Relaxed structures from a DFT study of randomly placed Al atoms on Ta sites in TaN (Fm-3m); 12.0 per 100 lattice sites, or 24% of the Ta sites

They can include metastable forms, forms that only their symmetry keeps from distorting, and reference structures, such as a clean host or a free molecule. Many lattices were held, and may come from another functional. Learned potentials proposed many of the starting structures, and made any amorphous part.

A periodic cell (25 Al, 104 N and 79 Ta atoms), relaxed in PBEsol with the lattice free:
208
Lattice="10.7626 6.4056 0.0244 -6.5576 8.6839 -6.5017 -4.3251 6.4799 10.7455" pbc="T T T"
N -4.578 6.504 -4.576
Ta -4.292 8.562 -4.351
Ta -2.244 10.845 -4.366
Ta 2.03 10.791 -4.383
Ta -0.038 12.94 -4.371
Ta 2.023 15.043 -4.385
N -4.43 10.697 -4.326
N 2.282 12.91 -4.267
Al 4.239 12.938 -4.337
Ta 0.071 8.579 -4.238
N 4.25 15.017 -4.167
N -2.122 8.672 -4.103
N -0.106 10.755 -4.117
Ta -4.307 6.478 -2.322
Ta -2.294 12.87 -2.3
N 4.306 13.057 -2.322
Ta -2.287 4.245 -2.243
Ta 0.056 6.518 -2.183
Ta 6.507 8.646 -2.192
Al -2.193 8.671 -2.153
N -2.079 10.656 -2.16
N -6.535 10.831 -2.226
N 1.885 10.755 -2.155
Ta -4.241 10.92 -2.238
N -4.504 13.08 -2.169
N 2.267 15.064 -2.176
Al 4.294 15.093 -2.205
Ta -0.048 15.174 -2.208
N -0.142 4.354 -2.08
N -2.143 6.559 -2.143
N 4.256 8.534 -2.136
Ta 2.006 8.585 -2.144
N -4.313 8.687 -2.134
N -0.2 8.739 -2.115
Al -0.109 10.803 -2.131
Ta 4.129 10.859 -2.08
N -0.091 12.883 -2.099
Ta 2.148 12.896 -2.115
Ta 1.96 17.173 -2.12
N 2.291 6.425 -2.028
N 6.289 10.761 -2.044
N -6.387 12.927 -0.257
Al -4.402 8.622 -0.167
N -2.339 8.632 -0.165
Al -4.392 12.99 -0.154
N -4.396 15.025 -0.182
N 4.362 15.031 -0.217
N -0.098 2.132 -0.15
N -2.072 4.381 -0.127
N 8.365 6.461 -0.12
N -4.387 6.597 -0.135
N -4.409 10.832 -0.107
N -0.071 10.905 -0.128
Ta 4.176 12.812 -0.065
N -2.26 12.938 -0.084
Al -0.122 12.887 -0.082
Ta -2.205 15.153 -0.067
Ta -0.172 17.111 -0.094
Ta 2.098 2.218 0.046
Al 4.292 4.411 -0.041
N 2.303 4.458 -0.026
N 6.283 4.477 -0.035
N 4.281 6.468 -0.03
Al 6.326 6.461 -0.018
N 2.248 8.447 0.017
Al 4.28 8.471 -0.047
N 6.274 8.492 -0.014
Ta -0.051 8.621 0.033
N 4.303 10.481 0.007
Ta -2.211 10.74 0.022
Ta -6.616 10.805 -0.004
N 1.896 12.886 0.01
N -0.053 14.846 -0.032
Ta 2.12 15.046 0.009
N 1.969 17.226 -0.031
Ta 0.093 4.241 0.08
N 0.139 6.426 0.117
Ta -2.206 6.499 0.057
Al 2.201 6.454 0.063
Ta 8.498 8.638 0.062
Ta 2.12 10.701 0.067
Ta 6.469 10.758 0.13
Ta 10.634 6.452 0.155
N -4.441 8.664 1.794
N -4.378 12.908 1.81
Ta -2.221 4.304 2.04
N 4.326 4.441 1.976
N 6.294 6.44 2.031
N -0.075 12.868 1.965
Ta -6.575 13.076 2.014
Ta 2.154 17.383 2.046
Ta -0.004 2.145 2.059
Ta 2.174 4.184 2.125
Al 4.261 6.446 2.111
Ta -4.252 6.507 2.077
N 4.29 8.464 2.096
Ta -2.224 8.598 2.098
Ta -0.02 10.62 2.091
Ta 4.224 10.71 2.122
Ta -4.253 10.779 2.081
N -6.432 10.89 2.14
Ta -2.239 13.123 2.134
Ta 2.098 13.106 2.124
Ta -4.496 15.064 2.116
Ta -0.185 15.097 2.145
Ta 4.145 15.116 2.057
N -2.361 15.395 2.092
Al -2.24 17.357 2.133
N -0.179 17.416 2.109
Al -0.149 19.463 2.109
Al 0.058 6.414 2.227
N 2.152 6.419 2.153
N -0.024 8.359 2.241
N 8.654 8.546 2.248
Ta 6.5 8.595 2.171
Ta 2.11 8.7 2.167
N -2.131 10.898 2.175
N 2.09 10.934 2.203
N 4.299 12.905 2.201
N -8.894 13.161 2.216
N -6.733 15.317 2.221
N 1.947 15.281 2.19
N -0.012 4.394 2.299
N -1.991 6.434 2.267
N 6.404 10.757 2.398
N 4.235 6.402 4.148
Ta -4.265 8.641 4.06
Ta -4.514 13.05 4.084
N -2.301 17.281 4.087
N -6.596 17.499 4.135
Al 2.118 6.35 4.244
N 0.002 10.886 4.24
N -6.785 12.993 4.21
Al -8.824 13.053 4.182
Ta -0.152 13.055 4.202
N 4.34 15.01 4.239
N -8.819 15.116 4.18
N 2.012 17.358 4.248
Al 0.009 4.328 4.286
N -2.133 4.37 4.311
N -4.178 6.383 4.284
Al -2.069 6.383 4.275
N -0.011 6.375 4.3
N -2.127 8.336 4.324
N 2.108 8.278 4.28
N 6.41 8.802 4.309
Ta -2.189 10.604 4.295
Ta 2.181 10.605 4.321
N 4.484 10.739 4.292
Ta -6.568 10.765 4.27
N -4.367 10.853 4.277
N -2.325 12.817 4.296
N 2.071 12.815 4.288
Ta 2.149 15.03 4.305
Ta -2.236 15.07 4.264
N -4.399 15.235 4.317
Ta -0.178 17.208 4.294
N -0.102 19.416 4.31
Ta 4.25 8.588 4.396
Ta -0.008 8.668 4.387
Al 6.526 10.798 4.387
Ta 4.28 12.859 4.436
Ta -6.58 15.181 4.389
Ta -4.432 17.415 4.364
Ta -2.362 19.472 4.35
N -0.044 15.137 4.466
N -4.474 8.706 6.225
N -4.499 12.936 6.306
Ta -4.369 6.594 6.429
Ta 2.125 8.612 6.425
Ta -0.005 10.685 6.391
N -6.421 10.835 6.371
Ta 4.203 10.775 6.424
N -2.095 10.897 6.418
Ta -6.688 13.018 6.405
Ta 2.173 13.05 6.435
N 1.842 15.183 6.437
Ta -2.03 4.303 6.538
N -2.204 6.481 6.515
Ta -2.257 8.67 6.498
N 6.464 10.724 6.466
Ta -4.236 10.811 6.492
N 2.079 10.867 6.452
Ta -2.304 13.042 6.463
N -0.052 13.015 6.545
Ta 4.124 15.052 6.469
N -1.993 15.152 6.454
N -0.082 17.288 6.477
Ta 2.126 17.329 6.479
Ta -0.022 6.374 6.573
Al -0.073 15.081 6.57
N -0.049 8.571 6.682
N 4.261 8.651 6.683
N 4.288 12.891 6.746
Ta -4.281 8.668 8.445
N -2.081 8.502 8.65
Ta 2.147 10.732 8.585
Ta -2.278 10.752 8.568
N -0.036 10.794 8.64
Al -0.056 12.95 8.625
N 4.331 14.868 8.644
Al -2.216 6.473 8.673
Al -0.064 8.625 8.676
N 2.053 8.602 8.653
N 4.375 10.772 8.653
N 6.398 12.806 8.66
N 2.05 12.922 8.665
Al 4.3 12.878 8.694

A periodic cell (25 Al, 104 N and 79 Ta atoms), relaxed in PBEsol with the lattice free:
208
Lattice="-10.7785 0.0284 -6.4593 -4.3475 8.5947 8.6344 4.326 8.6242 -8.6746" pbc="T T T"
N -6.312 8.55 -13.021
Al -4.324 8.685 -13.013
N -6.463 6.51 -10.967
Ta -4.226 6.45 -10.906
Ta -2.094 8.577 -10.875
N 0.039 8.636 -10.897
N -4.281 8.696 -10.854
Ta -8.511 10.739 -10.879
Ta -6.507 8.643 -10.769
Al -4.249 10.724 -10.821
N -6.22 10.804 -10.803
Ta -8.644 12.958 -8.781
N -6.213 4.331 -8.676
N -8.667 6.505 -8.687
Ta -6.5 6.498 -8.689
Ta 0.121 8.633 -8.722
N -4.194 10.713 -8.701
N -8.694 10.801 -8.722
Ta -6.508 10.77 -8.676
Al -2.12 10.768 -8.672
N -4.224 6.529 -8.584
N -6.108 8.635 -8.649
Al -4.172 8.641 -8.619
N 2.41 8.567 -8.58
Ta -8.41 8.661 -8.629
N -2.176 8.654 -8.644
Ta -8.48 4.326 -8.509
Al -2.244 6.509 -8.529
N -0.278 6.534 -8.54
N -6.474 12.919 -8.457
N -1.981 10.84 -6.671
Ta -8.601 2.17 -6.586
N 0.074 8.863 -6.579
Al 0.019 10.891 -6.584
N 1.994 10.948 -6.581
N -4.561 12.901 -6.571
Ta -6.579 4.357 -6.544
N -4.296 4.432 -6.498
Ta -8.574 6.411 -6.489
N -6.26 6.511 -6.533
Al -4.266 6.507 -6.513
N -2.229 6.493 -6.47
N 2.374 6.507 -6.544
N -8.77 8.548 -6.486
N -4.293 8.57 -6.493
Ta -6.539 8.673 -6.535
Ta -8.602 10.696 -6.549
Ta -4.221 10.835 -6.451
N -6.435 10.908 -6.451
N -8.577 13.014 -6.484
Al -6.583 12.978 -6.507
Ta -2.277 12.97 -6.474
N -6.589 15.035 -6.481
N -10.768 15.103 -6.483
Al -8.635 15.081 -6.459
Al -10.71 17.122 -6.465
N -10.711 1.895 -6.392
Ta -2.029 4.297 -6.399
Ta 0.068 6.553 -6.443
Ta -2.073 8.719 -6.378
Ta 2.238 8.697 -6.441
Ta -10.782 12.827 -6.446
N -6.488 2.228 -6.347
N -8.708 4.27 -6.196
N 0.063 10.82 -4.463
N -6.499 12.945 -4.544
N -8.706 15.177 -4.456
N -4.215 2.511 -4.364
Ta -0.074 4.303 -4.362
Al -4.349 4.476 -4.432
Ta 2.074 6.383 -4.414
Ta -6.628 6.524 -4.364
N -4.32 6.465 -4.397
Al -2.296 6.478 -4.35
Al -4.303 8.514 -4.395
N -6.245 8.636 -4.411
Ta -0.125 8.639 -4.416
N -8.647 10.723 -4.404
Ta -2.165 10.68 -4.434
Ta -4.332 12.932 -4.386
N -10.71 13.225 -4.367
Al -10.729 15.184 -4.423
Ta -10.911 2.106 -4.252
N -8.635 2.146 -4.259
Al -8.777 4.226 -4.259
N -10.849 4.34 -4.304
N -6.412 4.351 -4.341
N -2.338 4.529 -4.285
N -8.836 6.277 -4.301
Al -10.846 6.415 -4.345
N -0.261 6.466 -4.293
N -2.35 8.437 -4.266
Ta -8.509 8.52 -4.344
N 2.052 8.539 -4.283
N -10.808 8.583 -4.31
N -4.329 10.635 -4.313
Ta -10.774 10.957 -4.3
Ta 0.059 12.999 -4.324
N -4.281 15.192 -4.253
Ta -6.353 2.163 -4.199
Ta -6.487 10.8 -4.234
Ta -8.605 12.947 -4.205
N -2.127 12.898 -4.209
Ta -6.49 15.097 -4.194
N -4.331 8.584 -2.383
N -2.219 2.128 -2.264
Ta -4.408 2.186 -2.254
N -8.641 4.15 -2.3
N -10.841 6.609 -2.343
N -6.592 6.578 -2.251
Al -10.846 8.627 -2.299
Ta -6.558 8.758 -2.269
Ta -2.076 4.27 -2.164
N 0.136 4.321 -2.242
Ta -0.041 6.481 -2.162
N -8.829 8.602 -2.212
N 0.156 8.612 -2.246
N -12.873 8.7 -2.172
N -10.901 10.669 -2.155
Ta -0.064 10.746 -2.151
Ta -8.653 10.809 -2.2
N -2.178 10.949 -2.216
N -4.12 12.91 -2.225
Ta -10.787 12.956 -2.234
Ta -6.405 12.961 -2.228
Al -2.121 12.963 -2.216
N -2.065 14.979 -2.199
Ta -0.029 2.141 -2.095
N -4.296 4.327 -2.114
Ta -10.794 4.357 -2.052
Ta -6.501 4.385 -2.125
Ta -12.947 6.436 -2.054
Ta -8.731 6.384 -2.096
Ta -4.44 6.475 -2.053
N -2.22 6.45 -2.092
Ta -2.1 8.651 -2.123
Ta -4.313 10.711 -2.142
Al -12.92 10.764 -2.137
N -12.96 12.773 -2.107
N -0.101 13.02 -2.14
Ta -4.322 15.079 -2.055
N -6.598 2.149 -1.982
N -6.482 10.866 -1.956
Al -0.033 15.069 -2.04
N -8.591 12.948 -1.926
N -6.484 15.077 -1.877
N -10.802 8.598 -0.283
N -12.975 10.785 -0.172
N -2.16 12.853 -0.154
Ta -2.088 2.103 -0.056
Ta -0.057 4.144 -0.091
Ta -10.828 6.444 -0.083
Ta -6.4 6.477 -0.115
Ta -4.391 8.549 -0.146
Ta -0.149 8.598 -0.102
Ta -4.326 13.016 -0.078
N -4.371 2.24 0.004
N -6.344 4.22 0.038
Ta -8.604 4.36 -0.049
N -2.247 8.307 0.012
Ta -12.918 8.636 0.02
Ta -8.675 8.66 -0.033
N -6.539 8.777 -0.037
Ta -2.264 10.643 -0.003
Ta -10.79 10.736 0.044
N -0.049 10.68 0.017
N -4.529 10.802 0.02
N -8.544 10.915 0.003
Al -6.529 10.871 -0.001
N -6.565 12.976 0.018
Ta -2.337 15.043 -0.01
Al -4.303 4.263 0.052
N -2.262 4.341 0.069
N -4.203 6.276 0.113
Al -2.213 6.33 0.065
N -0.111 6.376 0.091
N -8.627 6.527 0.106
Al -8.565 12.986 0.076
N -13.091 6.465 0.205
N -6.536 10.789 1.946
N -6.498 6.504 2.036
N -4.414 8.572 2.047
Ta -10.825 8.651 2.011
N -4.307 4.258 2.101
Al -2.17 4.313 2.099
N -2.114 6.339 2.111
N -8.684 8.505 2.143
Ta -2.269 8.621 2.115
N -4.23 12.921 2.089
Ta -2.053 12.903 2.141
Ta -6.54 8.649 2.182
Ta -8.706 10.707 2.176
Ta -4.362 10.712 2.209
Ta -8.644 6.334 2.268
Ta -4.335 6.438 2.333
N -13.03 8.529 2.257
N -2.172 10.742 2.301
N -2.141 4.261 4.075
Ta -6.429 6.462 4.23
N -11.01 8.618 4.235
Ta -6.412 10.886 4.201
Ta -4.346 8.587 4.272
Ta -8.747 8.818 4.292
N -6.546 8.671 4.383
N -4.128 10.731 4.372
N -4.325 6.493 4.642
N -4.338 8.477 6.602
Ta -6.52 8.61 6.591

A periodic cell (25 Al, 104 N and 79 Ta atoms), relaxed in PBEsol with the lattice free:
208
Lattice="-0.0324 -8.6387 8.6198 -4.3311 8.6286 8.6259 -12.9567 -2.1744 -2.1209" pbc="T T T"
N -13.025 -2.301 0.043
Ta -10.87 -2.154 0.045
N -8.604 -2.248 0.041
N -6.481 -0.273 -0.048
Ta -13.054 -0.069 0.043
Ta -4.33 -0.056 0.078
N -6.647 -2.136 2.025
N -13.046 -4.279 2.106
N -8.644 -4.297 2.093
Al -8.604 -2.156 2.117
Ta -4.392 -2.091 2.13
Ta -10.864 -0.079 2.134
Ta -6.468 -0.022 2.085
Ta -2.219 0.029 2.074
Ta -10.852 -4.315 2.239
N -10.516 -2.201 2.174
N -2.129 -2.16 2.23
Ta -12.781 -2.119 2.174
N -8.655 -0.019 2.22
N -13.007 0.061 2.242
N -4.358 0.215 2.239
N -10.608 2.058 2.184
Al -8.627 2.1 2.187
N -2.395 2.163 2.238
Ta -6.495 -4.21 2.391
N -8.661 1.959 4.136
Ta -10.854 -6.567 4.235
N -8.672 -6.408 4.201
N -1.988 -4.312 4.187
N -8.682 -1.98 4.189
Ta -12.971 -4.388 4.25
Ta -8.549 -4.204 4.338
N -13.045 -2.253 4.332
Ta -6.56 -2.257 4.29
Ta -10.828 -2.18 4.33
N -4.409 -2.122 4.319
Al -8.66 -0.019 4.299
N -2.031 -0.02 4.272
N -4.384 2.175 4.255
N -10.772 -4.385 4.402
Ta -4.182 -4.289 4.432
Ta -2.234 -2.2 4.447
Ta -13.069 -0.076 4.416
N -10.759 0.026 4.426
N -6.573 -0.001 4.403
Ta -4.229 0.008 4.393
Ta -15.151 2.15 4.353
N -12.959 2.109 4.413
Ta -2.198 2.134 4.383
Ta -6.558 2.22 4.361
Ta -10.785 2.279 4.36
Ta -8.689 4.194 4.386
Ta -12.935 4.28 4.384
N -12.993 -6.513 4.531
N -6.374 -4.403 4.608
Ta -8.634 2.232 6.345
N -10.885 -6.542 6.447
Ta -2.182 -4.327 6.378
Ta -8.703 -2.281 6.448
N -8.658 0.008 6.388
Al -6.579 -0.019 6.411
Ta -10.879 4.301 6.356
Ta -15.142 4.383 6.433
Ta -4.336 6.333 6.435
Ta -12.994 -10.742 6.504
N -8.932 -8.67 6.494
Ta -6.634 -8.6 6.467
N -12.879 -8.503 6.467
Al -10.907 -8.546 6.528
N -2.313 -6.596 6.537
Al -12.978 -6.485 6.474
Ta -8.581 -6.521 6.487
N -6.293 -6.392 6.51
N -13.01 -4.41 6.493
N -8.362 -4.392 6.474
N -6.503 -2.12 6.494
Ta -4.314 -2.077 6.526
Ta -13.005 -2.042 6.494
Ta -2.271 -0.054 6.485
Ta -15.029 -0.041 6.512
Al -10.758 0.014 6.461
N -4.556 0.141 6.476
N -12.777 0.185 6.498
N -10.874 2.053 6.543
N -6.412 2.059 6.51
N -2.413 2.13 6.513
N -14.846 2.178 6.494
Al -12.894 2.169 6.547
N -4.379 4.059 6.496
Ta -6.543 4.336 6.46
Ta -8.65 6.46 6.511
Al -4.323 -6.5 6.564
Al -6.354 -4.389 6.561
N -4.363 -4.397 6.636
Ta -10.717 -4.316 6.564
N -10.849 -2.025 6.61
Al -4.417 2.111 6.614
N -12.979 4.177 6.649
N -8.737 4.354 6.569
N -2.133 -2.207 6.737
N -2.21 -8.701 8.442
N -12.947 -6.561 8.439
N -10.872 -8.557 8.535
N -10.818 -0.13 8.524
N -6.532 0.025 8.469
Ta -8.645 -8.635 8.597
Ta -6.585 -6.635 8.602
Ta -10.836 -6.331 8.633
N -6.405 -4.362 8.557
Al -4.285 -4.387 8.62
Ta -8.712 -4.326 8.561
N -2.139 -4.292 8.635
Ta -4.359 -0.15 8.597
Ta -13.031 0.011 8.587
Ta -15.126 2.067 8.631
N -8.709 2.233 8.569
Ta -17.165 4.146 8.611
N -14.933 4.296 8.641
N -6.304 4.291 8.562
Al -10.945 6.345 8.613
N -8.997 6.438 8.613
Ta -6.654 6.432 8.632
N -4.463 6.515 8.598
Ta -2.125 -6.557 8.718
N -4.344 -6.422 8.684
Ta -12.935 -4.413 8.666
N -15.152 -4.28 8.674
N -10.842 -4.022 8.689
N -4.186 -2.387 8.66
Al -15.15 -2.229 8.683
N -13.012 -2.17 8.737
N -8.752 -2.17 8.709
Al -2.147 -2.232 8.714
Al -10.853 -2.073 8.692
Ta -6.441 -2.133 8.694
N -15.253 -0.213 8.672
Ta -8.649 0.039 8.722
Ta -10.775 2.046 8.741
N -4.351 2.105 8.663
Ta -6.624 2.181 8.676
N -12.921 2.253 8.689
Al -12.927 4.287 8.682
N -10.879 4.363 8.658
Ta -8.533 4.374 8.706
Ta -4.122 4.353 8.673
N -8.696 -6.49 8.818
N -2.193 -0.186 8.771
Ta -12.896 -6.396 10.715
N -4.305 -4.45 10.66
N -15.05 -2.212 10.718
Al -4.306 2.061 10.718
N -14.848 2.181 10.74
Ta -6.521 4.302 10.679
N -6.535 -6.453 10.788
Al -4.422 -6.432 10.767
N -15.12 -6.349 10.829
Ta -10.907 -4.444 10.756
N -8.679 -4.397 10.786
Ta -2.11 -4.365 10.829
Ta -6.441 -4.251 10.795
Al -15.101 -4.244 10.754
N -13.118 -4.167 10.812
Al -8.821 -2.317 10.803
Al -12.984 -2.168 10.76
N -10.892 -2.156 10.755
N -6.835 -2.201 10.783
Ta -4.49 -2.204 10.777
N -8.728 -0.414 10.78
Ta -6.567 -0.053 10.771
Ta -15.142 0.02 10.838
N -12.961 0.008 10.788
N -4.257 0.044 10.787
Ta -10.793 0.112 10.779
Ta -8.688 2.082 10.823
N -6.354 2.126 10.802
Ta -17.119 2.156 10.848
Al -12.938 2.255 10.767
N -10.984 2.279 10.842
N -4.353 4.069 10.809
N -8.683 4.289 10.871
N -15.135 -4.339 12.749
N -4.339 2.17 12.721
N -10.832 -4.067 12.848
N -12.917 -2.151 12.771
Al -10.834 -2.144 12.82
N -6.582 -4.261 12.927
N -8.745 -2.207 12.865
Ta -6.409 -2.14 12.864
N -4.131 -2.105 12.902
N -10.799 -0.216 12.924
Ta -8.661 0.067 12.852
Ta -4.369 -4.284 12.95
Ta -15.205 -2.186 12.991
Ta -12.97 0.008 12.999
Ta -4.341 0.045 13.008
Ta -10.849 2.047 13.005
Ta -6.478 2.183 12.998
N -15.159 -0.034 13.129
N -6.524 0.004 13.077
N -8.666 2.21 13.129
Ta -13.066 -2.198 14.987
N -10.882 -2.172 15.039
Ta -4.381 2.122 15.027
N -6.539 -2.017 15.059
N -4.534 -0.087 15.136
Al -6.582 0.005 15.101
N -8.656 0.097 15.111
N -15.198 -1.945 15.159

A periodic cell (104 N and 104 Ta atoms), relaxed in PBEsol with the lattice free:
208
Lattice="10.9955 6.5518 -0.0196 -6.568 8.7053 -6.5771 -4.4012 6.5241 10.9788" pbc="T T T"
Ta -4.487 8.686 -4.497
N -2.312 8.745 -4.456
Ta -0.054 13.113 -4.503
Ta 2.221 15.202 -4.503
N -4.441 6.469 -4.4
Ta -0.112 8.699 -4.404
N -4.306 10.889 -4.351
Ta -2.071 10.922 -4.366
N 0.132 10.901 -4.391
N 2.139 12.979 -4.377
Ta 2.324 10.773 -4.306
N -2.257 13.113 -4.319
Ta 4.333 13.13 -4.276
N 4.355 15.337 -4.343
N -6.647 10.797 -2.375
Ta -2.264 4.323 -2.285
Ta -2.196 8.572 -2.257
Ta 2.27 8.747 -2.344
Ta 6.699 8.784 -2.322
N -2.336 10.752 -2.262
N -4.294 13.104 -2.28
N 0.142 13.122 -2.284
N 2.15 15.198 -2.278
Ta -4.201 6.582 -2.216
Ta 0.081 6.601 -2.247
N -4.427 8.757 -2.242
N 0.031 8.784 -2.176
Ta -0.135 10.981 -2.184
Ta 4.302 10.953 -2.236
Ta 2.356 13.03 -2.203
N -0.037 4.38 -2.141
N 4.474 8.767 -2.13
Ta -4.507 10.937 -2.137
N 2.064 10.887 -2.115
N 6.516 10.959 -2.146
Ta -2.108 12.961 -2.138
N 4.618 13.074 -2.146
Ta 4.346 15.204 -2.108
Ta -0.046 15.27 -2.052
Ta 2.223 17.364 -2.095
N -2.037 6.427 -1.998
N 2.209 6.592 -2.019
N 6.695 4.383 -0.168
N 6.466 8.638 -0.177
Ta -6.542 10.954 -0.162
Ta -2.129 11.009 -0.157
N -0.168 2.06 -0.08
N -2.097 4.383 -0.07
N 2.312 4.393 -0.122
N 4.373 6.474 -0.083
N 8.797 6.598 -0.143
N 2.175 8.714 -0.15
Ta -4.461 13.074 -0.08
Ta -0.093 13.108 -0.073
Ta 2.352 15.288 -0.053
Ta 0.017 17.432 -0.126
Ta 2.05 2.237 0.022
Ta 0.092 4.237 0.047
N -4.464 6.431 -0.037
N -0.041 6.447 -0.041
Ta -4.258 8.627 0.002
N -2.102 8.79 -0.044
Ta 8.646 8.753 0.041
Ta 6.7 10.789 0.049
N 0.065 10.883 0.019
N 4.499 10.899 -0.023
N 2.111 13.081 -0.001
Ta 4.314 13.112 -0.029
Ta -2.019 15.326 -0.029
Ta 4.507 4.262 0.07
Ta 6.576 6.5 0.114
Ta -2.253 6.567 0.14
Ta 0.036 8.65 0.055
Ta 4.32 8.68 0.089
N -4.338 10.858 0.062
Ta 2.306 10.89 0.065
N -6.67 13.108 0.126
N -2.278 13.16 0.082
N -4.193 15.205 0.09
N 0.186 15.261 0.124
N 4.559 15.308 0.084
N 2.234 17.495 0.095
Ta 2.15 6.54 0.163
Ta 0.063 2.272 2.046
Ta 6.643 8.77 2.021
N -2.266 10.81 1.989
N -6.51 10.886 2.024
Ta -2.289 4.39 2.133
Ta 2.112 4.382 2.097
Ta -4.229 6.509 2.141
Ta 4.506 6.613 2.129
Ta 2.212 8.648 2.083
N -4.344 13.054 2.129
N 0.109 13.113 2.108
N 4.562 13.15 2.119
N -6.698 15.18 2.149
N -2.283 15.158 2.147
N 2.131 15.156 2.148
N 0.157 17.43 2.07
Ta 0.182 6.601 2.152
N -4.458 8.668 2.224
Ta -2.237 8.658 2.176
N 8.842 8.727 2.246
N 2.033 10.802 2.178
Ta -0.143 10.97 2.235
Ta 4.281 10.991 2.191
N -8.761 13.025 2.169
Ta 2.313 12.973 2.208
Ta -4.485 15.276 2.223
N -0.084 4.429 2.268
N -1.994 6.518 2.285
N 6.654 6.591 2.337
N -0.017 8.782 2.269
N 4.425 8.803 2.29
Ta -4.376 10.831 2.286
N 6.482 10.915 2.279
Ta -2.137 12.974 2.27
Ta -0.073 15.272 2.279
Ta 4.322 15.299 2.277
Ta -2.043 17.343 2.271
Ta 2.333 17.338 2.263
Ta 0.026 19.59 2.348
N 2.365 6.504 2.363
Ta -6.554 13.014 2.353
N 6.652 8.718 4.208
Ta -2.165 10.956 4.198
N -2.121 4.332 4.329
N -0.062 6.449 4.347
N 4.345 6.452 4.342
N 2.33 8.762 4.302
Ta -6.591 10.912 4.271
Ta 2.282 10.97 4.283
Ta -4.502 13.145 4.338
Ta -0.102 13.119 4.291
Ta 4.293 13.1 4.277
Ta -6.473 15.182 4.344
N -8.696 15.315 4.279
Ta -2.049 15.281 4.312
Ta -0.043 17.401 4.281
N -4.492 6.505 4.354
Ta -2.283 6.557 4.398
N -2.036 8.752 4.387
N 0.051 10.885 4.426
N 4.475 10.875 4.396
N 2.092 13.129 4.43
Ta -8.835 13.157 4.374
N -4.246 15.319 4.399
Ta 2.337 15.302 4.351
Ta -4.485 17.482 4.381
Ta -2.112 19.661 4.426
Ta 0.056 21.675 4.401
Ta 0.065 4.255 4.474
Ta 2.144 6.565 4.507
Ta 0.148 8.637 4.483
Ta 4.498 8.647 4.483
Ta -4.25 8.688 4.454
N -4.379 10.919 4.467
Ta 6.681 10.868 4.506
N -2.304 13.113 4.5
N 0.155 15.261 4.469
N 4.558 15.276 4.454
N -6.726 17.334 4.459
N -2.261 17.462 4.476
N 2.172 17.496 4.452
N -6.685 13.045 4.582
N 0.036 19.507 4.561
N 2.155 10.794 6.423
N -2.112 10.889 6.392
Ta -2.313 4.441 6.534
N -2.036 6.608 6.532
Ta 0.155 6.567 6.535
Ta 2.126 8.646 6.522
N -6.475 10.922 6.484
N -4.411 12.997 6.543
N 0.032 13.068 6.469
N 4.499 13.148 6.452
N -2.331 15.146 6.457
N 2.061 15.142 6.511
N 0.112 17.448 6.525
Ta -4.283 6.447 6.566
N -4.539 8.609 6.616
Ta -2.308 8.763 6.592
Ta -4.281 10.774 6.643
Ta 4.297 10.999 6.597
Ta 2.253 12.971 6.631
Ta -0.123 15.248 6.644
Ta 4.268 15.305 6.625
Ta 2.305 17.321 6.623
N -0.098 8.724 6.683
N 4.346 8.801 6.668
Ta 0.025 10.887 6.664
N 6.473 10.86 6.729
Ta -2.198 13.004 6.712
Ta -6.63 13.08 6.776
Ta -2.214 10.949 8.64
Ta 2.179 10.972 8.614
Ta 4.27 13.1 8.63
Ta -2.328 6.554 8.667
N 2.337 8.767 8.739
Ta -0.068 13.1 8.672
Ta -4.28 8.697 8.782
N -2.069 8.748 8.796
N 4.383 10.872 8.791
N 6.461 13.066 8.763
N 4.504 15.245 8.825
Ta 0.132 8.643 8.886
N -0.015 10.873 8.858
N 2.094 13.14 8.875
